Relaxed structures from a DFT study of Cr on Al's site at the antiphase boundary on (110) in RhAl (Pm-3m)

They can include metastable forms and reference structures, such as a clean host or a free molecule. Learned potentials proposed many of the starting structures, and made any amorphous part.

A guest at one site (Al65CrRh66, net moment 3.9 μB), relaxed in r2SCAN:
132
Lattice="0 8.4251 0 -8.9361 0 0 -1.4894 0.828 23.3657" pbc="T T T"
Rh -8.933 1.669 0.927
Rh -5.955 1.669 0.926
Rh -2.976 1.668 0.921
Al -7.444 3.772 0.923
Al -4.468 3.772 0.925
Al -1.483 3.772 0.926
Rh -8.933 5.875 0.927
Rh -5.955 5.875 0.926
Rh -2.976 5.876 0.921
Al -7.444 7.984 0.925
Al -4.462 7.984 0.928
Al -1.489 7.984 0.928
Al -7.444 1.665 3.034
Al -4.467 1.665 3.034
Al -1.486 1.665 3.034
Rh -8.934 3.772 3.024
Rh -5.955 3.771 3.023
Rh -2.976 3.772 3.019
Al -7.444 5.876 3.034
Al -4.467 5.876 3.034
Al -1.486 5.876 3.034
Rh -8.933 7.984 3.022
Rh -5.955 7.984 3.021
Rh -2.976 7.984 3.019
Rh -8.934 1.662 5.116
Rh -5.956 1.662 5.116
Rh -2.977 1.662 5.115
Al -7.444 3.767 5.145
Al -4.466 3.767 5.144
Al -1.488 3.767 5.144
Rh -8.934 5.875 5.117
Rh -5.955 5.875 5.116
Rh -2.977 5.875 5.115
Al -7.444 7.979 5.145
Al -4.466 7.979 5.144
Al -1.487 7.979 5.144
Rh -8.934 3.756 7.2
Rh -5.955 3.756 7.2
Rh -2.977 3.756 7.2
Rh -8.934 7.969 7.2
Rh -5.955 7.969 7.2
Rh -2.976 7.969 7.2
Al -7.443 1.649 7.271
Al -4.465 1.649 7.271
Al -1.487 1.649 7.27
Al -7.443 5.862 7.271
Al -4.465 5.862 7.271
Al -1.487 5.862 7.271
Rh -8.933 1.575 9.302
Rh -5.953 1.576 9.303
Rh -2.975 1.575 9.303
Rh -8.932 5.787 9.301
Rh -5.953 5.788 9.303
Rh -2.974 5.787 9.303
Al -7.445 3.698 9.386
Al -4.466 3.698 9.387
Al -1.487 3.697 9.387
Al -7.444 7.91 9.386
Al -4.466 7.91 9.386
Al -1.487 7.91 9.387
Al -8.933 0.462 11.605
Al -5.954 0.462 11.606
Al -2.975 0.462 11.606
Al -8.933 4.675 11.606
Al -5.953 4.675 11.607
Al -2.975 4.675 11.607
Rh -7.445 2.584 11.689
Rh -4.467 2.584 11.69
Rh -1.488 2.584 11.689
Rh -7.444 6.797 11.689
Rh -4.467 6.797 11.689
Rh -1.487 6.797 11.689
Al -8.934 2.512 13.722
Al -5.955 2.512 13.723
Al -2.975 2.511 13.723
Al -8.933 6.723 13.722
Al -5.955 6.723 13.722
Al -2.975 6.723 13.722
Rh -7.443 4.616 13.788
Rh -4.464 4.616 13.793
Rh -1.485 4.616 13.789
Rh -7.444 8.829 13.79
Rh -4.465 8.829 13.792
Rh -1.486 8.829 13.791
Al -5.957 4.606 15.848
Al -2.972 4.606 15.848
Al -8.933 8.819 15.849
Al -5.951 8.819 15.846
Al -2.978 8.819 15.846
Rh -7.443 2.501 15.871
Rh -4.464 2.5 15.877
Rh -1.485 2.501 15.872
Al -8.933 4.606 15.851
Rh -7.443 6.707 15.871
Rh -4.464 6.708 15.878
Rh -1.485 6.707 15.872
Rh -7.425 8.813 17.947
Rh -1.504 8.813 17.949
Al -8.932 2.481 17.976
Al -5.955 2.496 17.96
Al -2.974 2.496 17.96
Rh -7.444 4.601 17.966
Rh -4.465 4.601 17.971
Rh -1.486 4.601 17.966
Al -8.933 6.723 17.976
Al -5.955 6.708 17.96
Al -2.974 6.708 17.96
Rh -4.465 8.813 17.978
Rh -7.424 2.521 20.075
Rh -4.465 2.495 20.077
Rh -1.506 2.52 20.076
Al -8.933 4.6 20.072
Al -5.949 4.6 20.073
Al -2.98 4.601 20.072
Rh -7.424 6.68 20.076
Rh -4.465 6.705 20.077
Rh -1.505 6.679 20.077
Cr -8.933 8.813 20.073
Al -5.976 8.813 20.073
Al -2.954 8.813 20.073
Al -8.933 2.478 22.165
Al -5.956 2.494 22.182
Al -2.974 2.494 22.182
Rh -7.444 4.6 22.192
Rh -4.464 4.6 22.186
Rh -1.485 4.6 22.192
Al -8.933 6.722 22.166
Al -5.956 6.706 22.182
Al -2.974 6.706 22.182
Rh -7.425 8.812 22.209
Rh -4.464 8.813 22.181
Rh -1.504 8.812 22.211

A guest at one site (Al65CrRh66, net moment 3 μB), relaxed in r2SCAN:
132
Lattice="0 8.4251 0 -8.9361 0 0 -1.4894 0.828 23.3657" pbc="T T T"
Rh -8.933 1.666 0.918
Rh -5.955 1.666 0.918
Rh -2.976 1.666 0.918
Al -7.444 3.773 0.922
Al -4.465 3.772 0.922
Al -1.486 3.772 0.922
Rh -8.933 5.88 0.918
Rh -5.954 5.879 0.919
Rh -2.976 5.879 0.918
Al -7.444 7.985 0.923
Al -4.465 7.985 0.922
Al -1.486 7.985 0.923
Al -7.444 1.665 3.033
Al -4.465 1.665 3.031
Al -1.486 1.665 3.033
Rh -8.933 3.773 3.017
Rh -5.954 3.773 3.017
Rh -2.976 3.773 3.017
Al -7.444 5.878 3.033
Al -4.465 5.878 3.032
Al -1.486 5.878 3.033
Rh -8.933 7.984 3.019
Rh -5.955 7.985 3.018
Rh -2.976 7.985 3.018
Rh -8.934 1.664 5.114
Rh -5.954 1.664 5.113
Rh -2.978 1.664 5.114
Al -7.444 3.769 5.141
Al -4.465 3.768 5.14
Al -1.487 3.768 5.141
Rh -8.934 5.876 5.117
Rh -5.955 5.876 5.114
Rh -2.976 5.877 5.114
Al -7.444 7.981 5.144
Al -4.465 7.981 5.145
Al -1.487 7.981 5.144
Rh -8.933 3.755 7.197
Rh -5.954 3.758 7.197
Rh -2.977 3.758 7.197
Rh -8.933 7.975 7.2
Rh -5.956 7.972 7.202
Rh -2.975 7.972 7.203
Al -4.464 1.65 7.277
Al -7.44 1.652 7.264
Al -1.49 1.651 7.265
Al -7.443 5.864 7.272
Al -4.465 5.866 7.268
Al -1.486 5.865 7.272
Rh -8.931 1.61 9.29
Rh -5.964 1.58 9.308
Rh -2.964 1.579 9.31
Rh -8.932 5.793 9.303
Rh -5.946 5.79 9.3
Rh -2.982 5.79 9.3
Al -7.435 3.716 9.378
Al -4.466 3.695 9.385
Al -1.496 3.715 9.378
Al -7.442 7.909 9.391
Al -4.466 7.92 9.391
Al -1.489 7.908 9.39
Cr -8.937 0.434 11.53
Al -5.98 0.457 11.61
Al -2.951 0.456 11.611
Al -8.933 4.671 11.612
Al -5.933 4.67 11.608
Al -2.997 4.67 11.608
Rh -7.445 2.6 11.685
Rh -4.466 2.574 11.692
Rh -1.487 2.6 11.685
Rh -7.44 6.761 11.702
Rh -4.467 6.803 11.692
Rh -1.492 6.76 11.705
Al -8.934 2.492 13.714
Al -5.952 2.51 13.725
Al -2.978 2.51 13.725
Al -8.933 6.732 13.728
Al -5.953 6.72 13.728
Al -2.978 6.72 13.729
Rh -7.441 4.613 13.796
Rh -4.465 4.613 13.799
Rh -1.488 4.612 13.796
Rh -7.435 8.828 13.797
Rh -4.465 8.827 13.797
Rh -1.497 8.829 13.8
Al -8.933 4.603 15.85
Al -8.933 8.818 15.848
Rh -7.443 2.499 15.881
Rh -4.464 2.497 15.884
Rh -1.486 2.499 15.882
Al -5.956 4.604 15.854
Al -2.973 4.604 15.854
Rh -7.444 6.707 15.885
Rh -4.464 6.707 15.883
Rh -1.485 6.706 15.886
Al -5.955 8.817 15.852
Al -2.975 8.817 15.853
Al -8.933 2.495 17.962
Al -5.955 2.495 17.963
Al -2.974 2.495 17.963
Rh -7.443 4.6 17.98
Rh -4.465 4.6 17.979
Rh -1.486 4.599 17.98
Al -8.933 6.707 17.963
Al -5.954 6.707 17.964
Al -2.975 6.707 17.964
Rh -7.444 8.813 17.977
Rh -4.465 8.812 17.978
Rh -1.486 8.813 17.978
Rh -7.444 2.493 20.078
Rh -4.465 2.493 20.077
Rh -1.486 2.493 20.078
Al -8.933 4.6 20.073
Al -5.954 4.6 20.073
Al -2.976 4.6 20.073
Rh -7.444 6.706 20.078
Rh -4.465 6.706 20.078
Rh -1.486 6.706 20.078
Al -8.933 8.813 20.073
Al -5.954 8.813 20.073
Al -2.975 8.813 20.073
Al -8.933 2.494 22.181
Al -5.954 2.494 22.181
Al -2.976 2.494 22.18
Rh -7.444 4.6 22.181
Rh -4.465 4.6 22.181
Rh -1.486 4.6 22.181
Al -8.933 6.707 22.181
Al -5.954 6.707 22.181
Al -2.976 6.707 22.181
Rh -7.444 8.813 22.181
Rh -4.465 8.813 22.181
Rh -1.486 8.813 22.181

A guest at one site (Al65CrRh66, net moment 3.1 μB), relaxed in r2SCAN:
132
Lattice="0 8.4251 0 -8.9361 0 0 -1.4894 0.828 23.3657" pbc="T T T"
Rh -8.933 1.667 0.919
Rh -5.954 1.667 0.918
Rh -2.976 1.667 0.918
Al -7.444 3.773 0.922
Al -4.466 3.772 0.922
Al -1.486 3.772 0.922
Rh -8.933 5.879 0.918
Rh -5.955 5.879 0.919
Rh -2.976 5.879 0.919
Al -7.444 7.985 0.922
Al -4.466 7.985 0.922
Al -1.486 7.985 0.922
Al -7.444 1.665 3.032
Al -4.466 1.665 3.032
Al -1.487 1.665 3.032
Rh -8.934 3.773 3.017
Rh -5.955 3.772 3.017
Rh -2.976 3.772 3.017
Al -7.444 5.878 3.032
Al -4.466 5.878 3.032
Al -1.486 5.878 3.032
Rh -8.934 7.985 3.017
Rh -5.955 7.986 3.017
Rh -2.976 7.985 3.017
Rh -8.934 1.664 5.113
Rh -5.956 1.664 5.113
Rh -2.976 1.664 5.113
Al -7.444 3.769 5.142
Al -4.466 3.769 5.14
Al -1.487 3.769 5.142
Rh -8.934 5.877 5.114
Rh -5.956 5.877 5.112
Rh -2.976 5.876 5.112
Al -7.444 7.981 5.143
Al -4.466 7.981 5.141
Al -1.487 7.981 5.142
Rh -8.934 3.758 7.198
Rh -5.955 3.759 7.196
Rh -2.977 3.758 7.195
Rh -8.934 7.971 7.2
Rh -5.954 7.97 7.198
Rh -2.977 7.97 7.197
Al -7.444 1.65 7.271
Al -4.466 1.652 7.265
Al -1.486 1.65 7.271
Al -7.445 5.864 7.272
Al -4.465 5.863 7.267
Al -1.485 5.864 7.272
Rh -8.933 1.578 9.304
Rh -5.952 1.578 9.299
Rh -2.976 1.578 9.298
Rh -8.931 5.785 9.308
Rh -5.951 5.79 9.3
Rh -2.976 5.789 9.3
Al -7.441 3.701 9.379
Al -4.467 3.696 9.385
Al -1.489 3.701 9.38
Al -7.446 7.914 9.388
Al -4.466 7.913 9.384
Al -1.485 7.913 9.388
Al -8.933 0.467 11.623
Al -5.951 0.459 11.603
Al -2.977 0.46 11.603
Al -8.932 4.665 11.619
Al -5.951 4.675 11.604
Al -2.977 4.674 11.605
Rh -7.433 2.581 11.67
Rh -4.468 2.584 11.696
Rh -1.498 2.582 11.673
Rh -7.443 6.796 11.686
Rh -4.466 6.796 11.688
Rh -1.491 6.796 11.686
Cr -8.932 2.517 13.717
Al -5.968 2.507 13.73
Al -2.962 2.507 13.729
Al -8.934 6.72 13.723
Al -5.947 6.722 13.725
Al -2.984 6.722 13.725
Rh -7.428 4.626 13.787
Rh -4.464 4.615 13.796
Rh -1.501 4.626 13.787
Rh -7.432 8.813 13.787
Rh -4.464 8.827 13.795
Rh -1.497 8.813 13.788
Al -8.933 4.588 15.838
Al -8.933 8.832 15.838
Rh -7.427 2.496 15.896
Rh -4.464 2.496 15.886
Rh -1.502 2.496 15.897
Al -5.956 4.604 15.854
Al -2.973 4.604 15.854
Rh -7.444 6.708 15.884
Rh -4.464 6.708 15.885
Rh -1.484 6.708 15.885
Al -5.956 8.816 15.853
Al -2.973 8.816 15.853
Al -8.933 2.494 17.96
Al -5.951 2.494 17.97
Al -2.978 2.494 17.97
Rh -7.444 4.602 17.983
Rh -4.465 4.602 17.98
Rh -1.486 4.602 17.984
Al -8.932 6.707 17.961
Al -5.957 6.707 17.965
Al -2.972 6.707 17.965
Rh -7.444 8.81 17.983
Rh -4.465 8.81 17.98
Rh -1.485 8.81 17.984
Rh -7.445 2.493 20.079
Rh -4.465 2.493 20.079
Rh -1.485 2.493 20.08
Al -8.933 4.601 20.074
Al -5.955 4.601 20.074
Al -2.975 4.601 20.074
Rh -7.444 6.706 20.081
Rh -4.465 6.706 20.078
Rh -1.486 6.706 20.081
Al -8.933 8.812 20.074
Al -5.955 8.812 20.073
Al -2.975 8.812 20.074
Al -8.933 2.494 22.182
Al -5.955 2.494 22.181
Al -2.975 2.494 22.181
Rh -7.444 4.6 22.181
Rh -4.465 4.6 22.182
Rh -1.486 4.6 22.182
Al -8.933 6.707 22.181
Al -5.954 6.706 22.181
Al -2.976 6.707 22.181
Rh -7.444 8.813 22.182
Rh -4.465 8.813 22.182
Rh -1.486 8.813 22.182

A guest at one site (Al65CrRh66, net moment 3.6 μB), relaxed in r2SCAN:
132
Lattice="0 8.4251 0 -8.9361 0 0 -1.4894 0.828 23.3657" pbc="T T T"
Rh -8.933 1.666 0.92
Rh -5.955 1.666 0.92
Rh -2.976 1.666 0.919
Al -7.444 3.772 0.924
Al -4.465 3.772 0.923
Al -1.487 3.772 0.923
Rh -8.933 5.879 0.92
Rh -5.955 5.879 0.92
Rh -2.976 5.879 0.919
Al -7.443 7.985 0.924
Al -4.466 7.985 0.923
Al -1.486 7.985 0.923
Al -7.444 1.665 3.033
Al -4.466 1.665 3.032
Al -1.487 1.665 3.032
Rh -8.934 3.772 3.018
Rh -5.955 3.772 3.018
Rh -2.976 3.772 3.018
Al -7.444 5.877 3.033
Al -4.466 5.877 3.033
Al -1.487 5.877 3.032
Rh -8.934 7.985 3.018
Rh -5.955 7.985 3.018
Rh -2.976 7.984 3.018
Rh -8.934 1.663 5.113
Rh -5.955 1.662 5.114
Rh -2.977 1.663 5.113
Al -7.445 3.767 5.142
Al -4.466 3.767 5.142
Al -1.487 3.767 5.142
Rh -8.934 5.875 5.113
Rh -5.956 5.875 5.114
Rh -2.977 5.875 5.114
Al -7.444 7.98 5.142
Al -4.466 7.979 5.142
Al -1.487 7.98 5.142
Rh -8.934 3.757 7.198
Rh -5.955 3.756 7.198
Rh -2.977 3.756 7.198
Rh -8.934 7.969 7.197
Rh -5.955 7.969 7.199
Rh -2.976 7.969 7.198
Al -4.466 1.649 7.268
Al -1.486 1.65 7.269
Al -7.444 1.65 7.269
Al -7.444 5.862 7.27
Al -4.466 5.862 7.268
Al -1.486 5.861 7.27
Rh -8.932 1.575 9.3
Rh -5.952 1.575 9.3
Rh -2.976 1.575 9.3
Rh -8.933 5.789 9.302
Rh -5.953 5.787 9.301
Rh -2.975 5.787 9.3
Al -7.446 3.698 9.386
Al -4.466 3.697 9.384
Al -1.486 3.698 9.387
Al -7.444 7.911 9.385
Al -4.466 7.908 9.386
Al -1.487 7.91 9.385
Al -8.933 0.462 11.605
Al -5.951 0.462 11.602
Al -2.978 0.463 11.602
Al -8.933 4.676 11.609
Al -5.957 4.675 11.605
Al -2.972 4.674 11.605
Rh -7.447 2.587 11.685
Rh -4.466 2.584 11.687
Rh -1.485 2.586 11.686
Rh -7.444 6.796 11.684
Rh -4.466 6.795 11.69
Rh -1.488 6.796 11.684
Al -8.933 2.498 13.735
Al -5.955 2.511 13.721
Al -2.975 2.51 13.721
Al -8.933 6.735 13.733
Al -5.955 6.721 13.722
Al -2.976 6.721 13.723
Rh -7.443 4.616 13.785
Rh -4.465 4.615 13.789
Rh -1.486 4.616 13.785
Rh -7.429 8.827 13.771
Rh -4.465 8.828 13.795
Rh -1.499 8.827 13.773
Rh -7.425 2.518 15.876
Rh -4.464 2.498 15.881
Rh -1.503 2.517 15.877
Al -8.933 4.605 15.851
Al -5.948 4.605 15.851
Al -2.981 4.606 15.851
Rh -7.427 6.69 15.875
Rh -4.464 6.709 15.881
Rh -1.502 6.691 15.877
Cr -8.932 8.82 15.859
Al -5.972 8.818 15.853
Al -2.958 8.818 15.853
Al -8.932 2.48 17.947
Al -8.933 6.722 17.948
Al -5.955 2.495 17.964
Al -2.973 2.496 17.964
Rh -7.444 4.601 17.986
Rh -4.464 4.6 17.982
Rh -1.485 4.601 17.987
Al -5.956 6.707 17.964
Al -2.973 6.707 17.964
Rh -7.426 8.812 18.001
Rh -4.464 8.813 17.98
Rh -1.503 8.813 18.003
Rh -7.444 2.497 20.084
Rh -4.465 2.496 20.079
Rh -1.486 2.497 20.085
Al -8.933 4.601 20.073
Al -5.957 4.601 20.075
Al -2.972 4.601 20.076
Rh -7.444 6.703 20.084
Rh -4.465 6.704 20.079
Rh -1.486 6.703 20.085
Al -8.933 8.813 20.074
Al -5.95 8.813 20.08
Al -2.979 8.813 20.08
Al -8.933 2.495 22.182
Al -5.955 2.495 22.181
Al -2.975 2.495 22.181
Rh -7.444 4.6 22.185
Rh -4.465 4.6 22.182
Rh -1.486 4.6 22.186
Al -8.933 6.706 22.182
Al -5.955 6.706 22.181
Al -2.975 6.706 22.181
Rh -7.444 8.813 22.184
Rh -4.465 8.813 22.183
Rh -1.486 8.813 22.185

A guest at one site (Al65CrRh66, net moment 4 μB), relaxed in r2SCAN:
132
Lattice="0 8.4251 0 -8.9361 0 0 -1.4894 0.828 23.3657" pbc="T T T"
Rh -8.951 1.666 0.949
Rh -5.936 1.666 0.947
Rh -2.975 1.666 0.918
Al -7.444 3.756 0.908
Al -4.467 3.772 0.924
Al -1.485 3.772 0.924
Rh -8.932 5.878 0.93
Rh -5.955 5.879 0.93
Rh -2.975 5.878 0.924
Al -7.444 8 0.908
Al -4.466 7.984 0.924
Al -1.485 7.984 0.924
Al -7.444 1.664 3.035
Al -4.462 1.664 3.038
Al -1.49 1.664 3.038
Rh -8.933 3.775 3.026
Rh -5.955 3.775 3.026
Rh -2.976 3.774 3.02
Al -7.444 5.877 3.033
Al -4.469 5.877 3.036
Al -1.484 5.877 3.036
Rh -8.933 7.981 3.026
Rh -5.955 7.981 3.026
Rh -2.976 7.982 3.02
Rh -8.934 1.662 5.119
Rh -5.956 1.662 5.118
Rh -2.976 1.663 5.117
Al -7.444 3.768 5.145
Al -4.467 3.767 5.144
Al -1.486 3.768 5.144
Rh -8.934 5.875 5.121
Rh -5.956 5.875 5.121
Rh -2.977 5.875 5.117
Al -7.444 7.979 5.145
Al -4.467 7.979 5.144
Al -1.486 7.979 5.144
Rh -8.934 3.756 7.202
Rh -5.955 3.756 7.202
Rh -2.976 3.756 7.201
Rh -8.934 7.969 7.202
Rh -5.955 7.969 7.202
Rh -2.977 7.969 7.201
Al -7.443 1.649 7.273
Al -4.465 1.649 7.272
Al -1.486 1.649 7.272
Al -7.443 5.862 7.272
Al -4.465 5.862 7.272
Al -1.487 5.862 7.271
Rh -8.932 1.575 9.304
Rh -5.953 1.576 9.304
Rh -2.975 1.575 9.304
Rh -8.933 5.788 9.303
Rh -5.953 5.788 9.304
Rh -2.974 5.788 9.304
Al -7.444 3.698 9.387
Al -4.466 3.698 9.387
Al -1.487 3.698 9.387
Al -7.444 7.91 9.388
Al -4.466 7.91 9.387
Al -1.487 7.91 9.387
Al -8.933 0.462 11.607
Al -5.954 0.462 11.607
Al -2.975 0.462 11.608
Al -8.933 4.675 11.607
Al -5.954 4.675 11.607
Al -2.975 4.675 11.607
Rh -7.445 2.585 11.69
Rh -4.466 2.585 11.69
Rh -1.488 2.584 11.69
Rh -7.444 6.797 11.691
Rh -4.467 6.797 11.691
Rh -1.487 6.797 11.69
Al -8.934 2.511 13.721
Al -5.954 2.511 13.722
Al -2.975 2.511 13.722
Al -8.933 6.723 13.722
Al -5.954 6.723 13.723
Al -2.976 6.723 13.722
Rh -7.443 4.616 13.792
Rh -4.464 4.616 13.794
Rh -1.486 4.616 13.792
Rh -7.443 8.829 13.792
Rh -4.465 8.829 13.793
Rh -1.486 8.829 13.793
Al -8.933 4.606 15.85
Al -8.933 8.817 15.85
Rh -7.443 2.498 15.875
Rh -4.465 2.497 15.878
Rh -1.485 2.498 15.876
Al -5.955 4.606 15.85
Al -2.974 4.606 15.85
Rh -7.443 6.71 15.874
Rh -4.464 6.71 15.878
Rh -1.485 6.71 15.874
Al -5.955 8.817 15.85
Al -2.974 8.817 15.85
Al -8.933 2.495 17.959
Al -5.951 2.496 17.957
Al -2.978 2.496 17.957
Rh -7.444 4.604 17.968
Rh -4.465 4.603 17.975
Rh -1.486 4.604 17.969
Al -8.933 6.708 17.961
Al -5.957 6.708 17.958
Al -2.972 6.708 17.958
Rh -7.444 8.81 17.968
Rh -4.465 8.811 17.975
Rh -1.486 8.81 17.969
Rh -7.426 2.494 20.046
Rh -1.504 2.494 20.048
Rh -4.466 2.494 20.077
Al -8.933 4.585 20.087
Al -5.956 4.601 20.071
Al -2.974 4.6 20.071
Rh -7.445 6.707 20.064
Rh -4.465 6.706 20.07
Rh -1.486 6.706 20.065
Al -8.933 8.829 20.087
Al -5.956 8.813 20.071
Al -2.974 8.813 20.071
Cr -8.933 2.494 22.18
Al -5.977 2.494 22.18
Al -2.953 2.494 22.18
Rh -7.424 4.628 22.179
Rh -4.465 4.601 22.18
Rh -1.506 4.628 22.18
Al -8.933 6.706 22.18
Al -5.949 6.706 22.18
Al -2.981 6.707 22.18
Rh -7.424 8.785 22.18
Rh -4.465 8.812 22.18
Rh -1.506 8.785 22.181
